Relaxed point defects in SSeMg2 (R-3m)

Each is one defect in a periodic cell, named by the atoms that it adds and removes. Nearby atoms may have rearranged, and its site needn't be the most stable one. Unless it was free, the lattice is the bulk crystal's, which may come from another functional.

One S vacancy (Mg24S11Se12, charge -2), relaxed in r2SCAN+rVV10:
47
Lattice="-7.528 2.1731 -6.1487 -1.882 -7.606 -6.1487 -9.41 1.0866 6.1487" pbc="T T T"
Se -9.371 -3.242 -9.21
Mg -9.402 -5.427 -7.643
Mg -5.631 -5.41 -7.618
Mg -11.275 -2.17 -7.636
Mg -7.498 -2.175 -7.613
S -15.03 -4.334 -6.152
S -7.556 -4.368 -6.126
S -11.297 -4.346 -6.15
S -9.444 -1.133 -6.149
Mg -3.579 -6.504 -4.867
Mg -7.446 0.127 -4.877
Mg -17.092 -3.318 -4.824
Mg -13.184 -3.275 -4.663
Mg -5.625 -3.249 -4.65
Mg -7.521 -6.524 -4.647
Mg -9.415 -3.267 -4.645
Mg -11.295 -0.007 -4.647
Se -13.185 -5.465 -3.069
Se -5.604 -5.438 -3.102
Se -15.08 -2.188 -3.121
Se -11.297 -2.207 -3.054
Se -7.51 -2.138 -3.105
Se -13.204 1.094 -3.057
Se -9.37 1.115 -3.134
Se -5.624 1.12 -3.088
Se -9.44 -5.457 -3.025
Se -3.728 -2.157 -3.041
Mg -7.513 -4.338 -1.514
Mg -13.185 -1.098 -1.511
Mg -9.394 -1.077 -1.514
Mg -5.624 -1.07 -1.495
Mg -11.288 2.18 -1.51
Mg -11.361 -4.47 -1.284
Mg -1.73 -1.034 -1.345
Mg -15.226 2.16 -1.295
S -5.641 -3.26 -0.006
S -9.362 -3.212 -0.012
S -13.244 -3.127 -0.002
S -14.974 -0.13 -0.007
S -11.253 0.023 -0.032
S -7.511 0.003 -0.01
S -3.777 -0.008 -0.005
Mg -11.307 -2.171 1.452
Mg -7.534 -2.175 1.476
Mg -13.177 1.069 1.459
Mg -9.407 1.083 1.484
Se -9.439 -1.101 3.054

One S vacancy (Mg24S11Se12, charge -1, atomic moments summing to 0.3 μB), relaxed in r2SCAN+rVV10:
47
Lattice="-7.528 2.1731 -6.1487 -1.882 -7.606 -6.1487 -9.41 1.0866 6.1487" pbc="T T T"
Se -9.388 -3.255 -9.231
Mg -9.402 -5.43 -7.642
Mg -5.635 -5.418 -7.623
Mg -11.279 -2.171 -7.637
Mg -7.508 -2.175 -7.621
S -15.037 -4.342 -6.155
S -11.289 -4.346 -6.154
S -9.419 -1.101 -6.152
S -7.543 -4.359 -6.144
Mg -3.633 -6.521 -4.821
Mg -17.04 -3.316 -4.779
Mg -7.467 0.109 -4.821
Mg -7.522 -6.521 -4.658
Mg -13.176 -3.265 -4.67
Mg -9.408 -3.261 -4.656
Mg -5.623 -3.25 -4.659
Mg -11.3 -0.007 -4.652
Se -13.177 -5.445 -3.074
Se -5.614 -5.442 -3.099
Se -15.08 -2.189 -3.11
Se -11.291 -2.201 -3.059
Se -7.518 -2.143 -3.101
Se -13.196 1.099 -3.061
Se -9.381 1.102 -3.125
Se -5.631 1.101 -3.086
Se -9.427 -5.447 -3.034
Se -3.73 -2.155 -3.048
Mg -7.509 -4.337 -1.506
Mg -13.186 -1.094 -1.501
Mg -9.401 -1.084 -1.503
Mg -5.634 -1.079 -1.49
Mg -11.286 2.177 -1.503
Mg -1.774 -1.032 -1.385
Mg -11.342 -4.453 -1.338
Mg -15.174 2.176 -1.339
S -5.639 -3.258 -0.006
S -13.216 -3.172 -0.006
S -9.391 -3.242 -0.007
S -15.002 -0.085 -0.005
S -11.264 0.015 -0.016
S -7.52 0.001 -0.006
S -3.77 -0.004 -0.005
Mg -11.301 -2.168 1.462
Mg -7.53 -2.175 1.477
Mg -13.173 1.074 1.463
Mg -9.407 1.086 1.483
Se -9.419 -1.089 3.071

One Se vacancy (Mg24S12Se11, charge -2), loosely relaxed in r2SCAN+rVV10:
47
Lattice="-7.528 2.1731 -6.1487 -1.882 -7.606 -6.1487 -9.41 1.0866 6.1487" pbc="T T T"
Se -9.421 -3.248 -9.225
Mg -9.401 -5.434 -7.622
Mg -5.633 -5.448 -7.596
Mg -11.298 -2.176 -7.599
Mg -7.535 -2.17 -7.593
S -15.06 -4.32 -6.186
S -11.282 -4.378 -6.12
S -7.568 -4.376 -6.11
S -9.415 -1.11 -6.137
Mg -3.77 -6.512 -4.708
Mg -16.942 -3.267 -4.684
Mg -5.635 -3.26 -4.697
Mg -13.176 -3.238 -4.679
Mg -11.286 0.001 -4.696
Mg -7.513 -0.011 -4.713
Mg -7.689 -6.488 -4.51
Mg -9.44 -3.394 -4.513
Se -13.151 -5.447 -3.098
Se -5.662 -5.426 -3.06
Se -15.084 -2.195 -3.058
Se -7.51 -2.175 -3.066
Se -3.76 -2.178 -3.082
Se -11.329 -2.108 -3.08
Se -13.133 1.013 -3.075
Se -9.377 1.101 -3.101
Se -5.63 1.068 -3.078
Mg -11.124 -4.387 -1.651
Mg -15.021 2.319 -1.656
Mg -7.73 -4.445 -1.647
Mg -13.178 -1.095 -1.461
Mg -9.427 -1.079 -1.484
Mg -5.641 -1.096 -1.45
Mg -1.889 -1.095 -1.461
Mg -11.285 2.146 -1.481
S -11.249 -6.499 -0.048
S -13.149 -3.268 -0.016
S -9.382 -3.273 -0.011
S -5.628 -3.256 -0.012
S -15.045 0.012 -0.019
S -11.299 -0.012 0.01
S -7.549 0.009 0.003
S -3.78 0.002 0.01
Mg -11.287 -2.177 1.445
Mg -13.167 1.086 1.439
Mg -7.504 -2.19 1.471
Mg -9.249 1.153 1.603
Se -9.419 -1.092 3.06

One Se vacancy (Mg24S12Se11, charge -1, atomic moments summing to 0.3 μB), loosely relaxed in r2SCAN+rVV10:
47
Lattice="-7.528 2.1731 -6.1487 -1.882 -7.606 -6.1487 -9.41 1.0866 6.1487" pbc="T T T"
Se -9.418 -3.249 -9.227
Mg -9.406 -5.438 -7.624
Mg -5.64 -5.448 -7.599
Mg -11.301 -2.176 -7.603
Mg -7.533 -2.173 -7.596
S -15.06 -4.326 -6.177
S -11.283 -4.374 -6.129
S -7.569 -4.375 -6.101
S -9.409 -1.103 -6.141
Mg -3.764 -6.511 -4.708
Mg -16.938 -3.263 -4.683
Mg -5.64 -3.262 -4.687
Mg -13.172 -3.236 -4.684
Mg -11.303 -0.009 -4.694
Mg -7.515 -0.009 -4.709
Mg -7.689 -6.49 -4.495
Mg -9.451 -3.405 -4.496
Se -13.166 -5.435 -3.093
Se -5.648 -5.437 -3.063
Se -15.075 -2.194 -3.057
Se -7.521 -2.168 -3.067
Se -3.759 -2.176 -3.081
Se -11.326 -2.108 -3.078
Se -13.136 1.014 -3.075
Se -9.388 1.099 -3.101
Se -5.633 1.069 -3.078
Mg -7.752 -4.466 -1.673
Mg -11.122 -4.389 -1.671
Mg -15.012 2.326 -1.675
Mg -13.162 -1.086 -1.463
Mg -9.428 -1.076 -1.479
Mg -5.645 -1.1 -1.455
Mg -1.882 -1.092 -1.469
Mg -11.29 2.145 -1.476
S -11.246 -6.501 -0.056
S -13.163 -3.268 -0.016
S -9.388 -3.269 -0.015
S -5.649 -3.268 -0.022
S -15.051 0.007 -0.016
S -11.277 0.004 0.017
S -7.543 0.002 0.008
S -3.77 0.002 0.007
Mg -11.285 -2.171 1.445
Mg -13.163 1.086 1.444
Mg -7.501 -2.194 1.468
Mg -9.219 1.177 1.638
Se -9.41 -1.1 3.061

One interstitial S atom (Mg24S13Se12, charge -2), loosely relaxed in r2SCAN+rVV10:
49
Lattice="-7.528 2.1731 -6.1487 -1.882 -7.606 -6.1487 -9.41 1.0866 6.1487" pbc="T T T"
Se -9.439 -3.254 -9.242
Mg -5.713 -5.565 -7.653
Mg -7.676 -2.165 -7.654
Mg -9.435 -5.446 -7.596
Mg -11.322 -2.156 -7.494
S -3.889 -4.833 -6.318
S -6.132 -0.949 -6.314
S -15.065 -4.366 -6.154
S -7.553 -4.36 -6.14
S -11.21 -4.216 -6.125
S -13.291 -1.155 -6.003
S -9.484 -1.093 -6.033
Mg -5.555 -3.209 -4.807
Mg -3.785 -6.574 -4.703
Mg -7.478 -6.5 -4.652
Mg -16.966 -3.274 -4.697
Mg -9.368 -3.227 -4.655
Mg -7.59 0.011 -4.7
Mg -13.192 -3.299 -4.633
Mg -11.34 -0.027 -4.649
Se -13.173 -5.502 -3.162
Se -9.337 1.133 -3.181
Se -9.397 -5.425 -3.058
Se -5.647 -5.385 -3.055
Se -15.125 -2.214 -3.063
Se -7.486 -2.202 -3.054
Se -5.656 1.063 -3.09
Se -11.29 -2.19 -3.039
Se -13.186 1.091 -3.036
Se -3.798 -2.192 -2.571
Mg -13.221 -1.122 -1.654
Mg -11.346 -4.385 -1.485
Mg -9.292 -1.069 -1.538
Mg -15.113 2.148 -1.482
Mg -11.22 2.263 -1.534
Mg -7.524 -4.347 -1.436
Mg -1.882 -1.085 -1.381
Mg -5.647 -1.122 -1.343
S -10.665 0.357 -0.277
S -11.254 -6.495 -0.049
S -9.431 -3.259 -0.011
S -7.373 0.006 0.027
S -3.808 -0.06 0.116
S -12.99 -0.98 0.645
Mg -11.21 -2.208 1.501
Mg -7.57 -2.171 1.516
Mg -9.312 1.144 1.455
Mg -13.175 1.173 1.505
Se -9.465 -1.048 2.992

One interstitial S atom (Mg24S13Se12, charge -1, atomic moments summing to 0.6 μB), loosely relaxed in r2SCAN+rVV10:
49
Lattice="-7.528 2.1731 -6.1487 -1.882 -7.606 -6.1487 -9.41 1.0866 6.1487" pbc="T T T"
Se -9.457 -3.325 -9.198
Mg -5.737 -5.515 -7.606
Mg -7.645 -2.211 -7.607
Mg -9.555 -5.517 -7.526
Mg -11.336 -2.16 -7.54
S -3.915 -4.585 -6.179
S -5.927 -1.098 -6.178
S -15.082 -4.388 -6.133
S -7.564 -4.367 -6.135
S -11.22 -4.153 -6.089
S -13.268 -1.141 -6.054
S -9.473 -1.066 -6.131
Mg -3.796 -6.575 -4.726
Mg -7.489 -6.524 -4.66
Mg -16.999 -3.295 -4.7
Mg -13.188 -3.3 -4.654
Mg -9.395 -3.223 -4.66
Mg -5.569 -3.215 -4.74
Mg -7.592 -0.001 -4.726
Mg -11.33 -0.023 -4.646
Se -9.36 1.115 -3.255
Se -13.216 -5.476 -3.102
Se -5.673 -5.411 -3.07
Se -15.151 -2.228 -3.092
Se -7.523 -2.208 -3.07
Se -9.397 -5.425 -3.024
Se -11.323 -2.175 -3.017
Se -13.191 1.059 -3.018
Se -5.725 1.078 -3.049
Se -3.89 -2.246 -2.858
Mg -13.362 -1.196 -1.607
Mg -9.312 -1.177 -1.574
Mg -11.322 2.304 -1.574
Mg -11.356 -4.347 -1.462
Mg -1.921 -1.109 -1.471
Mg -15.088 2.119 -1.462
Mg -7.547 -4.357 -1.419
Mg -5.657 -1.132 -1.392
S -10.365 0.537 -0.353
S -11.276 -6.511 -0.068
S -9.459 -3.261 0.015
S -3.777 -0.066 0.019
S -7.326 -0.034 0.059
S -12.303 -0.586 0.386
Mg -7.57 -2.166 1.495
Mg -11.333 -2.349 1.604
Mg -13.346 1.137 1.603
Mg -9.3 1.151 1.635
Se -9.468 -1.101 3.046

One interstitial Se atom (Mg24S12Se13, charge -2), relaxed in r2SCAN+rVV10:
49
Lattice="-7.528 2.1731 -6.1487 -1.882 -7.606 -6.1487 -9.41 1.0866 6.1487" pbc="T T T"
Se -9.442 -3.288 -9.222
Mg -5.723 -5.574 -7.655
Mg -7.687 -2.168 -7.654
Mg -9.471 -5.468 -7.572
Mg -11.323 -2.153 -7.485
S -3.898 -4.852 -6.331
S -6.151 -0.945 -6.326
S -7.565 -4.367 -6.151
S -15.067 -4.344 -6.167
S -11.21 -4.202 -6.115
S -13.298 -1.159 -5.999
S -9.481 -1.1 -6.024
Mg -5.626 -3.25 -4.809
Mg -3.788 -6.577 -4.704
Mg -7.477 -6.495 -4.652
Mg -16.979 -3.282 -4.709
Mg -9.362 -3.229 -4.654
Mg -11.339 -0.027 -4.656
Mg -7.593 0.009 -4.702
Mg -13.188 -3.3 -4.637
Se -13.151 -5.493 -3.152
Se -9.336 1.131 -3.192
Se -9.392 -5.423 -3.053
Se -5.642 -5.376 -3.055
Se -15.155 -2.23 -3.086
Se -7.477 -2.2 -3.054
Se -5.688 1.075 -3.073
Se -11.275 -2.198 -3.048
Se -13.186 1.109 -3.045
Se -3.786 -2.186 -2.553
Mg -13.253 -1.139 -1.76
Mg -11.34 -4.38 -1.478
Mg -9.29 -1.081 -1.546
Mg -15.107 2.149 -1.477
Mg -11.226 2.272 -1.544
Mg -7.516 -4.339 -1.446
Mg -1.874 -1.081 -1.367
Mg -5.645 -1.123 -1.336
S -10.621 0.385 -0.294
S -11.25 -6.494 -0.049
S -9.413 -3.269 -0.02
S -7.361 -0.001 0.035
S -3.812 -0.054 0.124
Se -12.962 -0.964 0.64
Mg -7.569 -2.166 1.513
Mg -9.304 1.148 1.471
Mg -11.133 -2.28 1.555
Mg -13.195 1.277 1.554
Se -9.448 -1.035 3

One interstitial Se atom (Mg24S12Se13, charge -1, atomic moments summing to 0.6 μB), loosely relaxed in r2SCAN+rVV10:
49
Lattice="-7.528 2.1731 -6.1487 -1.882 -7.606 -6.1487 -9.41 1.0866 6.1487" pbc="T T T"
Se -9.465 -3.359 -9.179
Mg -5.757 -5.513 -7.594
Mg -7.653 -2.229 -7.595
Mg -9.665 -5.58 -7.487
Mg -11.336 -2.152 -7.545
S -3.922 -4.567 -6.173
S -9.466 -1.06 -6.154
S -5.916 -1.114 -6.174
S -15.086 -4.385 -6.127
S -7.575 -4.373 -6.132
S -11.218 -4.088 -6.063
S -13.272 -1.143 -6.057
Mg -3.799 -6.574 -4.742
Mg -7.478 -6.526 -4.658
Mg -17.017 -3.305 -4.703
Mg -13.182 -3.296 -4.66
Mg -9.39 -3.213 -4.658
Mg -5.612 -3.24 -4.732
Mg -11.335 -0.025 -4.666
Mg -7.592 -0.004 -4.742
Se -9.374 1.106 -3.329
Se -13.22 -5.46 -3.085
Se -5.672 -5.419 -3.063
Se -15.166 -2.236 -3.106
Se -7.529 -2.204 -3.063
Se -9.395 -5.425 -3.028
Se -11.325 -2.171 -3.016
Se -13.19 1.056 -3.018
Se -5.759 1.088 -3.032
Se -3.9 -2.252 -2.88
Mg -13.387 -1.21 -1.642
Mg -9.334 -1.212 -1.578
Mg -11.365 2.302 -1.579
Mg -11.352 -4.339 -1.46
Mg -1.923 -1.111 -1.476
Mg -15.079 2.117 -1.46
Mg -7.548 -4.358 -1.42
Mg -5.65 -1.135 -1.397
S -10.179 0.645 -0.41
S -11.271 -6.508 -0.082
S -9.458 -3.266 0.021
S -3.769 -0.062 -0.004
S -7.268 -0.066 0.084
Se -12.194 -0.522 0.354
Mg -7.564 -2.162 1.488
Mg -11.313 -2.399 1.646
Mg -13.379 1.18 1.646
Mg -9.319 1.14 1.7
Se -9.456 -1.113 3.064

One interstitial Mg atom (Mg25S12Se12, charge +2), loosely relaxed in r2SCAN+rVV10:
49
Lattice="-7.528 2.1731 -6.1487 -1.882 -7.606 -6.1487 -9.41 1.0866 6.1487" pbc="T T T"
Se -9.412 -3.29 -9.201
Mg -9.427 -5.443 -7.646
Mg -5.707 -5.433 -7.606
Mg -11.276 -2.175 -7.609
Mg -7.557 -2.225 -7.605
S -3.805 -4.395 -6.187
S -15.054 -4.306 -6.179
S -11.284 -4.303 -6.174
S -5.704 -1.097 -6.182
S -7.555 -4.36 -6.142
S -18.784 -4.326 -6.114
S -9.417 -1.104 -6.122
Mg -5.694 -3.287 -4.717
Mg -16.902 -3.239 -4.654
Mg -13.167 -3.208 -4.698
Mg -7.486 -6.524 -4.638
Mg -3.793 -6.533 -4.625
Mg -9.392 -3.219 -4.638
Mg -11.323 -0.019 -4.614
Mg -7.554 -0.019 -4.626
Se -13.181 -5.369 -3.069
Se -5.627 -5.413 -3.069
Se -15.06 -2.178 -3.077
Se -11.296 -2.188 -3.057
Se -7.502 -2.166 -3.067
Se -3.82 -2.204 -3.084
Se -13.186 1.089 -3.056
Se -9.428 1.076 -3.061
Se -5.674 1.102 -3.053
Se -9.357 -5.403 -3.05
Mg -11.257 -4.361 -1.498
Mg -7.467 -4.313 -1.491
Mg -13.211 -1.108 -1.503
Mg -9.383 -1.106 -1.505
Mg -5.642 -1.069 -1.459
Mg -15.049 2.209 -1.496
Mg -11.296 2.207 -1.506
Mg -1.867 -1.075 -1.074
S -9.37 -3.279 -0.031
S -5.627 -3.246 -0.001
S -11.303 -0.01 -0.047
S -7.489 -0.014 -0.022
S -3.783 0.005 0.027
Mg -11.305 -2.592 1.303
Mg -13.536 1.283 1.314
Mg -9.033 1.31 1.335
Mg -7.481 -2.192 1.454
Mg -11.283 -0.002 2.264
Se -9.354 -1.129 3.086

One interstitial Mg atom (Mg25S12Se12, charge +1, atomic moments summing to 0.3 μB), loosely relaxed in r2SCAN+rVV10:
49
Lattice="-7.528 2.1731 -6.1487 -1.882 -7.606 -6.1487 -9.41 1.0866 6.1487" pbc="T T T"
Se -9.414 -3.29 -9.205
Mg -9.425 -5.438 -7.645
Mg -5.698 -5.435 -7.603
Mg -11.273 -2.158 -7.625
Mg -7.556 -2.213 -7.606
S -3.789 -4.386 -6.179
S -15.072 -4.314 -6.185
S -11.268 -4.293 -6.183
S -5.694 -1.085 -6.18
S -7.553 -4.359 -6.143
S -18.767 -4.313 -6.105
S -9.427 -1.11 -6.112
Mg -5.696 -3.288 -4.715
Mg -16.899 -3.237 -4.651
Mg -13.17 -3.216 -4.7
Mg -7.488 -6.525 -4.636
Mg -3.793 -6.528 -4.632
Mg -9.395 -3.222 -4.638
Mg -11.322 -0.021 -4.615
Mg -7.55 -0.019 -4.634
Se -5.631 -5.429 -3.059
Se -13.216 -5.314 -3.074
Se -15.066 -2.18 -3.076
Se -11.288 -2.184 -3.059
Se -7.519 -2.16 -3.061
Se -3.845 -2.214 -3.131
Se -13.174 1.093 -3.058
Se -9.425 1.077 -3.065
Se -5.681 1.103 -3.053
Se -9.343 -5.397 -3.047
Mg -11.273 -4.37 -1.51
Mg -7.472 -4.315 -1.49
Mg -13.215 -1.111 -1.507
Mg -9.4 -1.097 -1.483
Mg -5.626 -1.076 -1.476
Mg -15.063 2.2 -1.508
Mg -11.294 2.185 -1.481
Mg -1.86 -1.067 -1.08
S -9.385 -3.293 -0.04
S -5.627 -3.249 -0.007
S -11.353 -0.042 -0.036
S -7.467 -0.006 -0.036
S -3.797 -0.001 0.041
Mg -11.295 -2.571 1.315
Mg -13.52 1.277 1.327
Mg -9.032 1.301 1.344
Mg -7.484 -2.193 1.447
Mg -11.242 0.024 2.312
Se -9.319 -1.181 3.072

S in place of one Mg atom (Mg23S13Se12, charge +2), loosely relaxed in r2SCAN+rVV10:
48
Lattice="-7.528 2.1731 -6.1487 -1.882 -7.606 -6.1487 -9.41 1.0866 6.1487" pbc="T T T"
S -9.414 -5.434 -12.253
Se -9.397 -3.391 -9.106
S -9.404 -5.427 -8.004
Mg -11.37 -2.176 -7.573
Mg -5.61 -5.376 -7.547
Mg -7.461 -2.17 -7.546
S -15.085 -4.368 -6.124
S -11.35 -4.308 -6.115
S -7.464 -4.31 -6.12
S -9.437 -1.066 -6.134
Mg -3.826 -6.485 -4.772
Mg -16.881 -3.226 -4.763
Mg -11.451 -0.09 -4.816
Mg -7.531 -0.069 -4.772
Mg -7.56 -6.503 -4.702
Mg -9.412 -3.292 -4.704
Mg -13.188 -3.262 -4.637
Mg -5.63 -3.249 -4.644
Se -13.249 -5.438 -3.068
Se -9.441 -5.448 -3.065
Se -5.636 -5.439 -3.086
Se -15.062 -2.176 -3.054
Se -7.531 -2.159 -3.085
Se -3.751 -2.165 -3.077
Se -11.241 -2.115 -3.091
Se -13.1 1.102 -3.09
Se -9.265 1.171 -2.971
Se -5.759 1.162 -2.955
Mg -7.562 -4.365 -1.516
Mg -11.294 -4.34 -1.49
Mg -13.151 -1.072 -1.537
Mg -1.879 -1.083 -1.465
Mg -15.054 2.171 -1.49
Mg -5.689 -1.152 -1.423
Mg -9.347 -1.149 -1.434
Mg -11.316 2.263 -1.435
S -11.236 0.036 -0.072
S -9.445 -3.272 0.027
S -5.723 -3.303 -0.024
S -13.116 -3.23 0.024
S -7.527 -0.064 0.031
S -15.001 0.037 0.023
S -3.762 -0.032 0.016
Mg -11.279 -1.999 1.34
Mg -13.018 1.013 1.342
Mg -9.375 1.108 1.439
Mg -7.539 -2.181 1.51
Se -9.455 -1.152 3.079

S in place of one Mg atom (Mg23S13Se12, charge -2), loosely relaxed in r2SCAN+rVV10:
48
Lattice="-7.528 2.1731 -6.1487 -1.882 -7.606 -6.1487 -9.41 1.0866 6.1487" pbc="T T T"
Se -9.429 -3.289 -10.121
S -9.378 -3.663 -8.024
Mg -5.768 -5.425 -7.609
Mg -11.297 -2.261 -7.431
Mg -7.509 -2.225 -7.434
S -15.037 -4.377 -6.188
S -13.17 -1.093 -6.113
S -9.391 -1.036 -6.009
S -7.331 -4.352 -5.887
S -11.471 -4.344 -5.865
Mg -3.938 -6.673 -4.764
Mg -16.804 -3.411 -4.795
Mg -7.58 -6.539 -4.691
Mg -9.407 -3.333 -4.676
Mg -13.217 -3.274 -4.561
Mg -5.555 -3.296 -4.607
Mg -11.265 -0.012 -4.589
Mg -7.534 0.058 -4.597
Se -15.129 -2.175 -3.091
Se -7.494 -2.174 -3.067
Se -13.169 1.078 -3.052
Se -9.438 1.094 -3.077
Se -5.609 1.056 -3.124
Se -13.213 -5.494 -3.005
Se -9.395 -5.475 -3.04
Se -5.569 -5.478 -3.001
Se -3.735 -2.268 -3.022
Se -11.283 -2.181 -3.022
Mg -11.295 -4.374 -1.477
Mg -7.48 -4.345 -1.5
Mg -1.884 -1.169 -1.477
Mg -13.198 -1.096 -1.509
Mg -9.332 -1.032 -1.498
Mg -5.718 -1.044 -1.462
Mg -15.061 2.1 -1.506
Mg -11.158 2.188 -1.421
S -13.214 -3.237 -0.132
S -9.348 -3.245 -0.143
S -15.022 -0.016 0.011
S -11.307 0.023 0.006
S -3.821 -0.049 -0.011
S -7.545 -0.09 0.08
Mg -7.548 -2.181 1.444
Mg -11.285 -2.013 1.361
Mg -13.186 1.075 1.527
Mg -9.381 1.076 1.49
Se -9.445 -1.195 3.079
S -9.411 0.956 6.003

S in place of one Mg atom (Mg23S13Se12, charge -4), loosely relaxed in r2SCAN+rVV10:
48
Lattice="-7.528 2.1731 -6.1487 -1.882 -7.606 -6.1487 -9.41 1.0866 6.1487" pbc="T T T"
Se -9.401 -2.975 -9.739
Mg -5.65 -5.464 -7.589
Mg -7.921 -2.856 -7.592
Mg -11.052 -2.753 -7.565
S -9.508 -4.568 -7.155
S -15.244 -4.266 -6.185
S -9.339 -1.136 -6.205
S -6.922 -4.332 -5.831
S -11.97 -4.305 -5.745
Mg -9.481 -3.523 -4.969
Mg -7.543 -6.503 -4.781
Mg -3.749 -6.528 -4.694
Mg -17.026 -3.295 -4.721
Mg -11.259 -0.057 -4.723
Mg -7.482 -0.012 -4.671
Mg -5.379 -3.141 -4.577
Mg -13.462 -3.119 -4.486
Se -9.456 1.04 -3.207
Se -9.372 -5.411 -3.123
Se -7.49 -2.17 -3.115
Se -11.29 -2.148 -3.085
Se -13.153 1.133 -3.066
Se -5.596 1.104 -3.12
Se -5.55 -5.468 -2.977
Se -15.187 -2.065 -3.015
Se -3.721 -2.129 -3.023
Se -13.224 -5.461 -2.942
Mg -9.309 -1.014 -1.563
Mg -11.255 -4.313 -1.526
Mg -7.449 -4.306 -1.503
Mg -1.858 -1.153 -1.48
Mg -13.19 -1.044 -1.497
Mg -5.692 -1.03 -1.491
Mg -15.08 2.14 -1.502
Mg -11.209 2.175 -1.476
S -9.334 -3.216 -0.154
S -13.064 -3.205 -0.138
S -11.301 0.041 -0.054
S -5.667 -3.213 0.029
S -3.75 -0.044 0.023
S -14.961 0.07 0.019
S -7.526 -0.122 0.06
Mg -11.21 -1.996 1.284
Mg -7.544 -2.14 1.447
Mg -9.362 1.148 1.395
Mg -13.192 1.158 1.499
Se -9.4 -0.987 3.008
S -9.446 1.053 6.073

S in place of one Mg atom (Mg23S13Se12, charge +1, atomic moments summing to 0.7 μB), relaxed in r2SCAN+rVV10:
48
Lattice="-7.528 2.1731 -6.1487 -1.882 -7.606 -6.1487 -9.41 1.0866 6.1487" pbc="T T T"
S -9.413 -5.434 -12.276
Se -9.386 -3.401 -9.126
S -9.284 -5.363 -8.018
Mg -11.363 -2.192 -7.554
Mg -5.608 -5.371 -7.531
Mg -7.458 -2.17 -7.533
S -9.429 -1.107 -6.176
S -15.067 -4.359 -6.131
S -11.354 -4.316 -6.113
S -13.213 -1.108 -6.141
S -7.365 -4.251 -6.032
Mg -16.876 -3.22 -4.783
Mg -3.841 -6.556 -4.728
Mg -7.561 -6.493 -4.71
Mg -9.406 -3.299 -4.711
Mg -11.379 -0.048 -4.724
Mg -7.601 -0.048 -4.729
Mg -13.172 -3.272 -4.648
Mg -5.603 -3.233 -4.613
Se -9.504 1.035 -3.17
Se -13.251 -5.45 -3.069
Se -9.434 -5.444 -3.059
Se -5.634 -5.438 -3.063
Se -11.281 -2.184 -3.075
Se -7.529 -2.158 -3.063
Se -3.755 -2.167 -3.07
Se -13.18 1.104 -3.075
Se -15.07 -2.181 -3.049
Se -5.758 1.177 -2.978
Mg -7.54 -4.352 -1.5
Mg -11.298 -4.342 -1.485
Mg -13.158 -1.076 -1.53
Mg -9.361 -1.078 -1.498
Mg -1.889 -1.089 -1.463
Mg -15.058 2.169 -1.485
Mg -11.262 2.215 -1.497
Mg -5.698 -1.139 -1.404
S -11.245 0.028 -0.074
S -9.427 -3.257 0.018
S -7.536 -0.062 0.033
S -3.794 -0.003 -0.025
S -13.097 -3.251 0.051
S -15.011 0.064 0.05
Mg -11.268 -2.006 1.339
Mg -13.017 1.025 1.338
Mg -9.366 1.115 1.429
Mg -7.539 -2.163 1.499
Se -9.464 -1.144 3.077

S in place of one Mg atom (Mg23S13Se12, charge -1, atomic moments summing to 0.7 μB), loosely relaxed in r2SCAN+rVV10:
48
Lattice="-7.528 2.1731 -6.1487 -1.882 -7.606 -6.1487 -9.41 1.0866 6.1487" pbc="T T T"
Se -9.302 -3.266 -9.952
S -9.512 -3.898 -7.934
Mg -5.732 -5.45 -7.629
Mg -7.519 -2.187 -7.457
Mg -11.327 -2.194 -7.442
S -15.016 -4.374 -6.203
S -13.184 -1.094 -6.111
S -9.389 -1.063 -6.063
S -7.377 -4.314 -5.974
S -11.453 -4.34 -5.917
Mg -3.878 -6.658 -4.786
Mg -16.779 -3.453 -4.808
Mg -7.581 -6.544 -4.707
Mg -9.418 -3.303 -4.643
Mg -5.574 -3.265 -4.621
Mg -13.217 -3.249 -4.578
Mg -11.277 -0.005 -4.609
Mg -7.531 0.042 -4.6
Se -9.391 -5.467 -3.052
Se -15.118 -2.178 -3.059
Se -7.509 -2.187 -3.057
Se -5.6 1.048 -3.133
Se -13.173 1.075 -3.059
Se -9.449 1.083 -3.108
Se -13.183 -5.469 -3.031
Se -5.567 -5.465 -3.048
Se -3.738 -2.257 -3.02
Se -11.288 -2.181 -3.025
Mg -11.285 -4.371 -1.475
Mg -7.488 -4.356 -1.499
Mg -13.192 -1.1 -1.496
Mg -1.886 -1.135 -1.48
Mg -9.347 -1.028 -1.489
Mg -5.72 -1.036 -1.465
Mg -15.057 2.114 -1.507
Mg -11.195 2.17 -1.469
S -13.186 -3.275 -0.056
S -9.386 -3.278 -0.072
S -15.017 -0.01 0.017
S -11.305 0.019 -0.004
S -3.815 -0.033 -0.023
S -7.55 -0.095 0.074
Mg -11.296 -1.995 1.383
Mg -7.55 -2.177 1.463
Mg -13.168 1.084 1.518
Mg -9.369 1.068 1.473
Se -9.44 -1.167 3.095
S -9.418 0.983 6.039
